Relaxed structures from a DFT study of ZnEt2 adsorbed on bare rutile TiO2(110)

They can include metastable forms and reference structures, such as a clean host or a free molecule. Learned potentials proposed many of the starting structures, and made any amorphous part.

A slab (C4H22O78Ti36Zn), relaxed in r2SCAN+rVV10 with the first 54 atoms held:
141
Lattice="10.9719 0 0 3.3121 10.4601 0 0 0 34" pbc="T T F"
H 0.693 0.504 5
H 3.074 2.247 5
H 5.455 3.991 5
H 7.835 5.734 5
H 10.216 7.477 5
H 12.597 9.221 5
H 6.201 1.511 5.433
O 2.484 1.582 5.391
O 4.865 3.325 5.391
H 8.581 3.255 5.433
H 10.962 4.998 5.433
O 7.245 5.068 5.391
H 2.371 6.741 5.433
O 9.626 6.812 5.391
H 4.751 8.485 5.433
O 12.007 8.555 5.391
H 7.132 10.228 5.433
O 3.415 10.299 5.391
O 6.676 0.872 6.001
O 9.057 2.615 6.001
O 11.438 4.358 6.001
O 2.846 6.102 6.001
O 5.227 7.845 6.001
O 7.608 9.588 6.001
Ti 0 0 7.27
Ti 5.486 0 7.27
O 9.032 0.152 7.27
O 4.321 1.591 7.27
Ti 2.381 1.743 7.27
Ti 7.867 1.743 7.27
O 11.413 1.895 7.27
O 6.701 3.335 7.27
Ti 4.761 3.487 7.27
Ti 10.247 3.487 7.27
O 2.821 3.639 7.27
O 9.082 5.078 7.27
Ti 1.656 5.23 7.27
Ti 7.142 5.23 7.27
O 5.202 5.382 7.27
O 11.463 6.821 7.27
Ti 4.037 6.973 7.27
Ti 9.523 6.973 7.27
O 7.583 7.125 7.27
O 2.871 8.565 7.27
Ti 6.417 8.717 7.27
Ti 11.903 8.717 7.27
O 9.963 8.869 7.27
O 5.252 10.308 7.27
O 6.676 0.872 8.538
O 9.057 2.615 8.538
O 11.438 4.358 8.538
O 2.846 6.102 8.538
O 5.227 7.845 8.538
O 7.608 9.588 8.538
O 2.405 1.73 9.306
O 4.783 3.471 9.308
O 7.166 5.218 9.307
O 9.546 6.964 9.312
O 11.918 8.701 9.31
O 3.33 10.445 9.304
Ti 1.222 0.839 10.46
O 11.025 2.434 10.54
Ti 3.61 2.584 10.473
O 2.434 4.176 10.543
Ti 5.989 4.333 10.467
O 4.818 5.923 10.54
Ti 8.376 6.075 10.475
Ti 10.745 7.815 10.493
Ti 13.121 9.55 10.47
O 8.643 0.696 10.551
O 4.741 1.028 10.565
O 7.125 2.773 10.566
O 9.502 4.515 10.562
O 11.881 6.258 10.568
O 7.192 7.667 10.551
O 3.292 8.004 10.558
O 9.574 9.412 10.559
O 5.67 9.743 10.561
Ti 6.704 0.846 10.689
Ti 9.083 2.585 10.688
Ti 11.465 4.326 10.661
Ti 2.876 6.074 10.666
Ti 5.257 7.819 10.68
Ti 7.635 9.56 10.689
O 0.015 -0.001 11.842
O 2.397 1.724 11.841
O 7.153 5.223 11.843
O 11.922 8.725 11.845
O 4.783 3.476 11.85
O 9.52 6.971 11.855
O 6.695 0.863 12.535
O 9.088 2.594 12.535
O 11.458 4.319 12.512
O 2.89 6.08 12.506
O 5.246 7.821 12.531
O 7.62 9.572 12.534
Ti 2.402 1.723 13.636
Ti 7.162 5.215 13.638
Ti 3.325 10.453 13.636
Ti 4.776 3.479 13.652
Ti 9.542 6.967 13.671
Ti 11.925 8.695 13.659
O 11.465 6.829 13.829
O 2.857 3.589 13.903
O 9.068 5.091 13.933
Ti 1.666 5.2 13.929
O 2.872 8.594 13.943
O 10.017 8.82 13.938
O 9.087 0.104 13.966
O 4.306 1.621 13.976
Ti 7.885 1.729 14.021
O 11.469 1.846 13.978
O 6.691 3.361 13.964
Ti 10.264 3.469 14.013
O 5.245 5.33 13.964
Ti 4.063 6.968 13.993
O 7.622 7.064 13.971
Ti 6.437 8.704 14.018
O 5.241 10.329 13.958
Ti 8.817 10.452 14.016
O 6.698 0.852 15.082
O 9.08 2.609 15.082
O 11.467 4.383 15.062
O 2.829 6.099 15.057
O 5.234 7.828 15.077
O 7.633 9.567 15.08
H 10.08 6.311 15.909
H 11.925 8.236 15.96
H 4.291 4.255 16.304
H 9.442 7.954 16.314
H 2.9 3.21 16.601
C 10.133 7.156 16.614
C 11.57 7.633 16.821
C 3.676 3.802 17.094
Zn 12.899 6.209 17.129
H 9.729 6.737 17.539
H 4.317 3.11 17.648
H 11.586 8.349 17.65
C 3.067 4.884 17.99
H 3.87 5.433 18.496
H 2.492 4.406 18.791

A slab (C4H22O78Ti36Zn), relaxed in r2SCAN+rVV10 with the first 54 atoms held:
141
Lattice="10.9719 0 0 3.3121 10.4601 0 0 0 34" pbc="T T F"
H 0.693 0.504 5
H 3.074 2.247 5
H 5.455 3.991 5
H 7.835 5.734 5
H 10.216 7.477 5
H 12.597 9.221 5
H 6.201 1.511 5.433
O 2.484 1.582 5.391
O 4.865 3.325 5.391
H 8.581 3.255 5.433
H 10.962 4.998 5.433
O 7.245 5.068 5.391
H 2.371 6.741 5.433
O 9.626 6.812 5.391
H 4.751 8.485 5.433
O 12.007 8.555 5.391
H 7.132 10.228 5.433
O 3.415 10.299 5.391
O 6.676 0.872 6.001
O 9.057 2.615 6.001
O 11.438 4.358 6.001
O 2.846 6.102 6.001
O 5.227 7.845 6.001
O 7.608 9.588 6.001
Ti 0 0 7.27
Ti 5.486 0 7.27
O 9.032 0.152 7.27
O 4.321 1.591 7.27
Ti 2.381 1.743 7.27
Ti 7.867 1.743 7.27
O 11.413 1.895 7.27
O 6.701 3.335 7.27
Ti 4.761 3.487 7.27
Ti 10.247 3.487 7.27
O 2.821 3.639 7.27
O 9.082 5.078 7.27
Ti 1.656 5.23 7.27
Ti 7.142 5.23 7.27
O 5.202 5.382 7.27
O 11.463 6.821 7.27
Ti 4.037 6.973 7.27
Ti 9.523 6.973 7.27
O 7.583 7.125 7.27
O 2.871 8.565 7.27
Ti 6.417 8.717 7.27
Ti 11.903 8.717 7.27
O 9.963 8.869 7.27
O 5.252 10.308 7.27
O 6.676 0.872 8.538
O 9.057 2.615 8.538
O 11.438 4.358 8.538
O 2.846 6.102 8.538
O 5.227 7.845 8.538
O 7.608 9.588 8.538
O 2.401 1.728 9.312
O 4.781 3.475 9.309
O 7.161 5.222 9.311
O 9.538 6.961 9.309
O 11.924 8.706 9.305
O 3.339 10.449 9.31
O 8.642 0.692 10.544
Ti 1.229 0.845 10.487
O 11.027 2.436 10.548
Ti 3.607 2.576 10.476
O 2.433 4.181 10.549
Ti 5.985 4.33 10.472
Ti 8.368 6.062 10.482
Ti 10.744 7.818 10.463
Ti 13.138 9.553 10.465
O 4.742 1.029 10.565
O 7.119 2.772 10.556
O 9.498 4.518 10.554
O 4.811 5.924 10.556
O 11.883 6.262 10.552
O 7.192 7.67 10.559
O 3.291 8.001 10.562
O 9.575 9.411 10.552
O 5.673 9.744 10.57
Ti 6.705 0.844 10.687
Ti 9.082 2.581 10.655
Ti 11.471 4.335 10.653
Ti 2.874 6.075 10.688
Ti 5.26 7.817 10.694
Ti 7.634 9.559 10.693
O 4.777 3.48 11.839
O 9.537 6.979 11.844
O 11.919 8.708 11.845
O 3.326 10.438 11.844
O 2.407 1.728 11.86
O 7.151 5.229 11.859
O 6.7 0.853 12.532
O 9.067 2.592 12.501
O 11.457 4.362 12.501
O 2.859 6.09 12.533
O 5.245 7.825 12.539
O 7.63 9.574 12.539
Ti 4.779 3.476 13.634
Ti 9.535 6.97 13.642
Ti 11.922 8.704 13.64
Ti 3.33 10.449 13.645
Ti 2.393 1.735 13.676
Ti 7.162 5.215 13.669
O 11.441 1.85 13.868
O 6.692 3.35 13.921
Ti 10.266 3.482 13.904
O 2.87 3.603 13.92
O 9.088 5.107 13.896
O 9.078 0.099 13.966
O 4.313 1.627 13.971
Ti 7.884 1.725 14.002
Ti 1.673 5.225 14.005
O 5.249 5.325 13.977
O 11.447 6.848 13.967
Ti 4.055 6.961 14.025
O 7.635 7.074 13.982
O 2.855 8.585 13.964
Ti 6.434 8.705 14.025
O 10.014 8.824 13.971
O 5.231 10.334 13.967
Ti 8.815 10.451 14.024
O 9.091 2.632 15.045
O 11.448 4.303 15.046
O 6.7 0.872 15.08
O 2.856 6.08 15.08
O 5.242 7.833 15.087
O 7.621 9.584 15.086
H 1.981 2.488 15.897
H 7.615 4.432 15.951
H 10.844 0.967 16.359
H 2.356 0.853 16.543
C 1.843 1.801 16.747
H 9.774 5.674 16.73
C 7.752 4.92 16.927
H 7.306 5.921 16.888
C 11.333 1.634 17.088
Zn 10.241 3.271 17.089
C 9.228 4.933 17.33
H 2.392 2.286 17.558
H 7.145 4.325 17.614
H 11.249 1.112 18.047
H 9.31 5.283 18.364

A slab (C4H22O78Ti36Zn), relaxed in r2SCAN+rVV10 with the first 54 atoms held:
141
Lattice="10.9719 0 0 3.3121 10.4601 0 0 0 34" pbc="T T F"
H 0.693 0.504 5
H 3.074 2.247 5
H 5.455 3.991 5
H 7.835 5.734 5
H 10.216 7.477 5
H 12.597 9.221 5
H 6.201 1.511 5.433
O 2.484 1.582 5.391
O 4.865 3.325 5.391
H 8.581 3.255 5.433
H 10.962 4.998 5.433
O 7.245 5.068 5.391
H 2.371 6.741 5.433
O 9.626 6.812 5.391
H 4.751 8.485 5.433
O 12.007 8.555 5.391
H 7.132 10.228 5.433
O 3.415 10.299 5.391
O 6.676 0.872 6.001
O 9.057 2.615 6.001
O 11.438 4.358 6.001
O 2.846 6.102 6.001
O 5.227 7.845 6.001
O 7.608 9.588 6.001
Ti 0 0 7.27
Ti 5.486 0 7.27
O 9.032 0.152 7.27
O 4.321 1.591 7.27
Ti 2.381 1.743 7.27
Ti 7.867 1.743 7.27
O 11.413 1.895 7.27
O 6.701 3.335 7.27
Ti 4.761 3.487 7.27
Ti 10.247 3.487 7.27
O 2.821 3.639 7.27
O 9.082 5.078 7.27
Ti 1.656 5.23 7.27
Ti 7.142 5.23 7.27
O 5.202 5.382 7.27
O 11.463 6.821 7.27
Ti 4.037 6.973 7.27
Ti 9.523 6.973 7.27
O 7.583 7.125 7.27
O 2.871 8.565 7.27
Ti 6.417 8.717 7.27
Ti 11.903 8.717 7.27
O 9.963 8.869 7.27
O 5.252 10.308 7.27
O 6.676 0.872 8.538
O 9.057 2.615 8.538
O 11.438 4.358 8.538
O 2.846 6.102 8.538
O 5.227 7.845 8.538
O 7.608 9.588 8.538
O 2.405 1.73 9.307
O 4.786 3.477 9.312
O 7.157 5.214 9.31
O 9.542 6.958 9.304
O 11.928 8.703 9.306
O 3.335 10.444 9.309
O 8.645 0.689 10.541
Ti 1.232 0.839 10.467
O 11.029 2.436 10.54
Ti 3.617 2.584 10.474
O 2.431 4.18 10.55
Ti 5.99 4.321 10.493
Ti 8.362 6.061 10.47
Ti 10.75 7.805 10.46
O 9.575 9.407 10.54
Ti 13.136 9.552 10.473
O 4.742 1.028 10.562
O 7.12 2.771 10.568
O 9.503 4.516 10.558
O 4.812 5.925 10.559
O 11.881 6.257 10.561
O 7.194 7.668 10.551
O 3.292 8.001 10.566
O 5.675 9.746 10.566
Ti 6.707 0.834 10.66
Ti 9.091 2.582 10.665
Ti 11.47 4.328 10.679
Ti 2.879 6.069 10.689
Ti 5.258 7.814 10.69
Ti 7.637 9.556 10.688
O 2.394 1.735 11.842
O 7.161 5.238 11.845
O 9.539 6.972 11.841
O 11.919 8.7 11.842
O 4.759 3.484 11.854
O 3.332 10.449 11.852
O 6.702 0.829 12.512
O 9.101 2.587 12.505
O 11.457 4.337 12.529
O 2.86 6.083 12.534
O 5.248 7.835 12.535
O 7.639 9.567 12.535
Ti 2.403 1.726 13.637
Ti 9.537 6.965 13.636
Ti 11.927 8.692 13.636
Ti 4.782 3.478 13.671
Ti 7.165 5.206 13.659
Ti 3.33 10.453 13.654
O 6.704 3.341 13.829
O 9.069 0.096 13.928
O 4.309 1.603 13.932
Ti 7.876 1.709 13.93
O 11.457 1.845 13.948
O 9.084 5.106 13.938
O 5.257 5.331 13.939
Ti 10.275 3.478 13.989
O 2.861 3.575 13.972
Ti 1.677 5.213 14.018
O 11.453 6.842 13.96
Ti 4.056 6.962 14.016
O 7.638 7.075 13.967
O 2.859 8.59 13.972
Ti 6.437 8.699 14.021
O 10.02 8.817 13.976
O 5.241 10.334 13.967
Ti 8.816 10.439 14.013
O 6.704 0.894 15.061
O 9.038 2.616 15.052
O 11.445 4.337 15.077
O 2.872 6.078 15.08
O 5.249 7.824 15.082
O 7.631 9.58 15.082
H 5.341 2.817 15.917
H 7.176 4.75 15.961
H 10.109 0.349 16.244
H 4.698 4.456 16.324
C 5.393 3.662 16.623
H 11.143 1.665 16.798
C 6.829 4.146 16.825
C 10.484 0.863 17.139
Zn 8.173 2.734 17.13
H 4.993 3.241 17.549
H 0.123 0.14 17.689
H 6.843 4.864 17.652
C 9.319 1.4 17.974
H 8.683 0.569 18.3
H 9.712 1.843 18.897

A slab (C4H22O78Ti36Zn), relaxed in r2SCAN+rVV10 with the first 54 atoms held:
141
Lattice="10.9719 0 0 3.3121 10.4601 0 0 0 34" pbc="T T F"
H 0.693 0.504 5
H 3.074 2.247 5
H 5.455 3.991 5
H 7.835 5.734 5
H 10.216 7.477 5
H 12.597 9.221 5
H 6.201 1.511 5.433
O 2.484 1.582 5.391
O 4.865 3.325 5.391
H 8.581 3.255 5.433
H 10.962 4.998 5.433
O 7.245 5.068 5.391
H 2.371 6.741 5.433
O 9.626 6.812 5.391
H 4.751 8.485 5.433
O 12.007 8.555 5.391
H 7.132 10.228 5.433
O 3.415 10.299 5.391
O 6.676 0.872 6.001
O 9.057 2.615 6.001
O 11.438 4.358 6.001
O 2.846 6.102 6.001
O 5.227 7.845 6.001
O 7.608 9.588 6.001
Ti 0 0 7.27
Ti 5.486 0 7.27
O 9.032 0.152 7.27
O 4.321 1.591 7.27
Ti 2.381 1.743 7.27
Ti 7.867 1.743 7.27
O 11.413 1.895 7.27
O 6.701 3.335 7.27
Ti 4.761 3.487 7.27
Ti 10.247 3.487 7.27
O 2.821 3.639 7.27
O 9.082 5.078 7.27
Ti 1.656 5.23 7.27
Ti 7.142 5.23 7.27
O 5.202 5.382 7.27
O 11.463 6.821 7.27
Ti 4.037 6.973 7.27
Ti 9.523 6.973 7.27
O 7.583 7.125 7.27
O 2.871 8.565 7.27
Ti 6.417 8.717 7.27
Ti 11.903 8.717 7.27
O 9.963 8.869 7.27
O 5.252 10.308 7.27
O 6.676 0.872 8.538
O 9.057 2.615 8.538
O 11.438 4.358 8.538
O 2.846 6.102 8.538
O 5.227 7.845 8.538
O 7.608 9.588 8.538
O 2.402 1.728 9.313
O 4.777 3.471 9.306
O 7.167 5.224 9.307
O 9.54 6.963 9.313
O 11.918 8.701 9.306
O 3.339 10.45 9.306
O 8.642 0.692 10.54
Ti 1.234 0.837 10.484
O 11.025 2.434 10.544
Ti 3.606 2.575 10.48
O 2.435 4.179 10.547
Ti 5.99 4.325 10.455
O 4.813 5.923 10.549
Ti 8.375 6.068 10.485
Ti 10.746 7.808 10.481
Ti 13.133 9.552 10.455
O 4.742 1.028 10.567
O 7.12 2.772 10.552
O 9.5 4.518 10.556
O 11.882 6.262 10.558
O 7.193 7.669 10.558
O 3.291 8.001 10.559
O 9.574 9.412 10.556
O 5.673 9.744 10.568
Ti 6.705 0.841 10.69
Ti 9.084 2.579 10.654
Ti 11.472 4.327 10.654
Ti 2.879 6.073 10.682
Ti 5.259 7.814 10.69
Ti 7.639 9.556 10.695
O 4.787 3.476 11.839
O 7.144 5.225 11.841
O 11.918 8.722 11.839
O 3.325 10.441 11.841
O 2.405 1.726 11.861
O 9.532 6.978 11.861
O 6.701 0.857 12.536
O 9.066 2.589 12.503
O 11.463 4.344 12.499
O 2.869 6.086 12.526
O 5.246 7.826 12.536
O 7.631 9.573 12.54
Ti 4.78 3.476 13.634
Ti 7.159 5.216 13.638
Ti 11.922 8.706 13.634
Ti 3.328 10.448 13.638
Ti 2.397 1.73 13.677
Ti 9.538 6.961 13.678
O 11.445 1.847 13.891
Ti 10.261 3.471 13.908
O 2.873 3.604 13.914
O 9.071 5.089 13.882
O 11.471 6.847 13.905
O 9.083 0.103 13.966
O 4.313 1.625 13.975
Ti 7.883 1.729 14.011
O 6.696 3.364 13.958
Ti 1.679 5.221 13.99
O 5.244 5.326 13.966
Ti 4.054 6.96 14.018
O 7.627 7.066 13.976
O 2.857 8.587 13.958
Ti 6.434 8.703 14.024
O 10.019 8.817 13.982
O 5.234 10.333 13.97
Ti 8.816 10.448 14.027
O 9.099 2.622 15.047
O 11.433 4.332 15.046
O 6.701 0.866 15.083
O 2.851 6.082 15.073
O 5.241 7.831 15.084
O 7.624 9.576 15.087
H 2.014 2.55 15.881
H 10.207 6.354 15.87
H 10.858 1.179 16.594
H 8.249 4.746 16.578
H 8.802 7.163 16.64
H 2.356 0.972 16.662
C 1.899 1.959 16.802
C 9.602 6.428 16.787
Zn 10.343 3.542 17.104
C 11.403 1.895 17.228
C 9.093 5.051 17.215
H 2.513 2.492 17.532
H 10.292 6.854 17.519
H 11.345 1.48 18.239
H 8.675 5.126 18.224

A slab (C4H22O78Ti36Zn), relaxed in r2SCAN+rVV10 with the first 54 atoms held:
141
Lattice="10.9719 0 0 3.3121 10.4601 0 0 0 34" pbc="T T F"
H 0.693 0.504 5
H 3.074 2.247 5
H 5.455 3.991 5
H 7.835 5.734 5
H 10.216 7.477 5
H 12.597 9.221 5
H 6.201 1.511 5.433
O 2.484 1.582 5.391
O 4.865 3.325 5.391
H 8.581 3.255 5.433
H 10.962 4.998 5.433
O 7.245 5.068 5.391
H 2.371 6.741 5.433
O 9.626 6.812 5.391
H 4.751 8.485 5.433
O 12.007 8.555 5.391
H 7.132 10.228 5.433
O 3.415 10.299 5.391
O 6.676 0.872 6.001
O 9.057 2.615 6.001
O 11.438 4.358 6.001
O 2.846 6.102 6.001
O 5.227 7.845 6.001
O 7.608 9.588 6.001
Ti 0 0 7.27
Ti 5.486 0 7.27
O 9.032 0.152 7.27
O 4.321 1.591 7.27
Ti 2.381 1.743 7.27
Ti 7.867 1.743 7.27
O 11.413 1.895 7.27
O 6.701 3.335 7.27
Ti 4.761 3.487 7.27
Ti 10.247 3.487 7.27
O 2.821 3.639 7.27
O 9.082 5.078 7.27
Ti 1.656 5.23 7.27
Ti 7.142 5.23 7.27
O 5.202 5.382 7.27
O 11.463 6.821 7.27
Ti 4.037 6.973 7.27
Ti 9.523 6.973 7.27
O 7.583 7.125 7.27
O 2.871 8.565 7.27
Ti 6.417 8.717 7.27
Ti 11.903 8.717 7.27
O 9.963 8.869 7.27
O 5.252 10.308 7.27
O 6.676 0.872 8.538
O 9.057 2.615 8.538
O 11.438 4.358 8.538
O 2.846 6.102 8.538
O 5.227 7.845 8.538
O 7.608 9.588 8.538
O 2.395 1.738 9.306
O 4.78 3.481 9.309
O 7.16 5.215 9.31
O 9.544 6.962 9.309
O 11.923 8.71 9.311
O 3.323 10.455 9.31
Ti 1.203 0.868 10.463
Ti 3.585 2.613 10.463
Ti 5.969 4.349 10.472
Ti 8.348 6.097 10.464
O 7.186 7.671 10.548
Ti 10.731 7.839 10.467
Ti 13.105 9.589 10.474
O 5.674 9.746 10.545
O 8.631 0.699 10.575
Ti 6.688 0.869 10.639
O 4.733 1.02 10.553
O 11.015 2.446 10.574
O 7.116 2.764 10.567
O 2.432 4.194 10.561
O 9.504 4.513 10.571
O 4.815 5.938 10.565
Ti 2.851 6.092 10.598
O 11.89 6.261 10.562
Ti 5.231 7.84 10.578
O 3.298 8.004 10.556
O 9.562 9.414 10.553
Ti 7.625 9.587 10.552
Ti 9.068 2.612 10.66
Ti 11.444 4.351 10.661
O 2.395 1.74 11.846
O 4.78 3.46 11.86
O 7.161 5.216 11.856
O 9.542 6.964 11.855
O 11.916 8.711 11.86
O 3.341 10.442 11.861
O 2.861 6.114 12.546
O 7.61 9.572 12.541
O 6.653 0.857 12.564
O 9.048 2.618 12.566
O 11.452 4.372 12.563
O 5.245 7.879 12.564
Ti 2.343 1.814 13.625
Ti 4.786 3.462 13.645
Ti 7.146 5.22 13.639
Ti 9.543 6.965 13.638
Ti 11.918 8.723 13.646
Ti 3.34 10.435 13.647
Ti 6.487 8.699 13.732
Ti 3.951 6.89 13.898
O 7.612 7.104 13.939
Ti 5.589 0.027 13.974
O 9.079 0.115 13.985
O 4.271 1.615 14.046
Ti 7.918 1.759 14.013
O 11.432 1.859 13.951
O 6.686 3.37 13.998
Ti 10.242 3.492 14.008
O 2.862 3.625 13.961
O 9.057 5.125 14.007
Ti 12.589 5.215 14.013
O 5.232 5.341 13.956
O 11.445 6.862 13.995
O 2.857 8.591 13.98
O 9.991 8.832 13.985
O 5.26 10.358 14.029
O 6.683 0.871 15.102
O 9.072 2.614 15.108
O 11.45 4.341 15.106
O 2.871 6.109 15.085
O 5.244 7.841 15.114
O 7.594 9.571 15.121
Zn 3.244 0.322 16.031
H 0.221 0.631 16.39
H 2.028 2.478 16.395
C 5.269 7.777 16.527
H 6.124 5.806 16.668
H 7.318 7.126 16.687
H 4.275 7.482 16.879
H 5.462 8.789 16.924
C 2.12 1.556 16.984
C 6.329 6.817 17.028
C 0.73 0.996 17.288
H 11.048 1.766 17.706
H 2.629 1.854 17.905
H 0.769 0.166 17.996
H 6.328 6.791 18.119

A slab (C4H22O78Ti36Zn), relaxed in r2SCAN+rVV10 with the first 54 atoms held:
141
Lattice="10.9719 0 0 3.3121 10.4601 0 0 0 34" pbc="T T F"
H 0.693 0.504 5
H 3.074 2.247 5
H 5.455 3.991 5
H 7.835 5.734 5
H 10.216 7.477 5
H 12.597 9.221 5
H 6.201 1.511 5.433
O 2.484 1.582 5.391
O 4.865 3.325 5.391
H 8.581 3.255 5.433
H 10.962 4.998 5.433
O 7.245 5.068 5.391
H 2.371 6.741 5.433
O 9.626 6.812 5.391
H 4.751 8.485 5.433
O 12.007 8.555 5.391
H 7.132 10.228 5.433
O 3.415 10.299 5.391
O 6.676 0.872 6.001
O 9.057 2.615 6.001
O 11.438 4.358 6.001
O 2.846 6.102 6.001
O 5.227 7.845 6.001
O 7.608 9.588 6.001
Ti 0 0 7.27
Ti 5.486 0 7.27
O 9.032 0.152 7.27
O 4.321 1.591 7.27
Ti 2.381 1.743 7.27
Ti 7.867 1.743 7.27
O 11.413 1.895 7.27
O 6.701 3.335 7.27
Ti 4.761 3.487 7.27
Ti 10.247 3.487 7.27
O 2.821 3.639 7.27
O 9.082 5.078 7.27
Ti 1.656 5.23 7.27
Ti 7.142 5.23 7.27
O 5.202 5.382 7.27
O 11.463 6.821 7.27
Ti 4.037 6.973 7.27
Ti 9.523 6.973 7.27
O 7.583 7.125 7.27
O 2.871 8.565 7.27
Ti 6.417 8.717 7.27
Ti 11.903 8.717 7.27
O 9.963 8.869 7.27
O 5.252 10.308 7.27
O 6.676 0.872 8.538
O 9.057 2.615 8.538
O 11.438 4.358 8.538
O 2.846 6.102 8.538
O 5.227 7.845 8.538
O 7.608 9.588 8.538
O 2.405 1.726 9.308
O 4.788 3.471 9.301
O 7.168 5.22 9.3
O 9.542 6.962 9.296
O 11.915 8.701 9.295
O 3.334 10.448 9.298
Ti 6.023 4.361 10.426
Ti 13.068 9.557 10.414
Ti 1.221 0.828 10.463
O 11.028 2.438 10.539
Ti 3.613 2.603 10.47
O 2.435 4.181 10.524
O 4.807 5.926 10.543
O 8.645 0.699 10.552
O 4.74 1.03 10.574
O 7.129 2.771 10.576
Ti 11.453 4.319 10.596
O 9.516 4.5 10.561
Ti 2.869 6.096 10.569
Ti 8.413 6.142 10.563
O 11.897 6.25 10.555
O 7.175 7.671 10.563
Ti 10.671 7.775 10.57
O 3.286 7.991 10.551
O 9.569 9.428 10.556
O 5.668 9.745 10.573
Ti 6.698 0.851 10.681
Ti 9.078 2.605 10.7
Ti 5.24 7.819 10.708
Ti 7.634 9.566 10.687
O 2.388 1.748 11.841
O 7.156 5.209 11.837
O 9.536 6.968 11.805
O 11.922 8.728 11.834
O 3.332 10.449 11.844
O 4.761 3.484 11.853
O 6.713 0.855 12.542
O 11.47 4.326 12.509
O 2.871 6.084 12.504
O 7.62 9.568 12.539
O 9.111 2.602 12.554
O 5.216 7.82 12.553
Ti 2.402 1.726 13.626
Ti 4.783 3.483 13.643
Ti 7.191 5.198 13.624
Ti 11.899 8.739 13.619
Ti 3.339 10.421 13.626
Ti 12.583 5.34 13.702
O 4.307 1.598 13.942
O 6.698 3.351 13.95
O 9.081 5.078 13.943
O 11.473 6.864 13.919
O 7.584 7.054 13.942
O 9.091 0.111 13.969
Ti 7.876 1.724 14.019
O 11.469 1.834 13.987
Ti 10.272 3.449 14.033
O 2.864 3.571 14.013
O 5.252 5.327 13.953
Ti 4.055 6.938 14.05
O 2.851 8.577 13.972
Ti 6.426 8.702 14.014
O 10.04 8.853 13.998
O 5.247 10.324 13.965
Ti 8.809 10.452 14.006
Ti 9.489 6.978 14.168
O 6.686 0.875 15.085
O 9.092 2.612 15.096
O 11.538 4.361 15.083
O 2.821 5.993 15.057
O 5.231 7.815 15.102
O 7.631 9.551 15.078
H 4.873 2.78 16.155
Zn 2.166 4.268 16.169
C 9.39 6.849 16.236
H 5.112 4.513 16.511
H 8.309 4.975 16.472
H 7.28 6.432 16.52
H 10.372 6.443 16.514
H 9.335 7.893 16.564
C 8.252 6.017 16.806
C 4.796 3.554 16.932
C 3.385 3.627 17.519
H 5.544 3.27 17.679
H 3.072 2.653 17.904
H 8.274 5.994 17.901
H 3.358 4.323 18.361
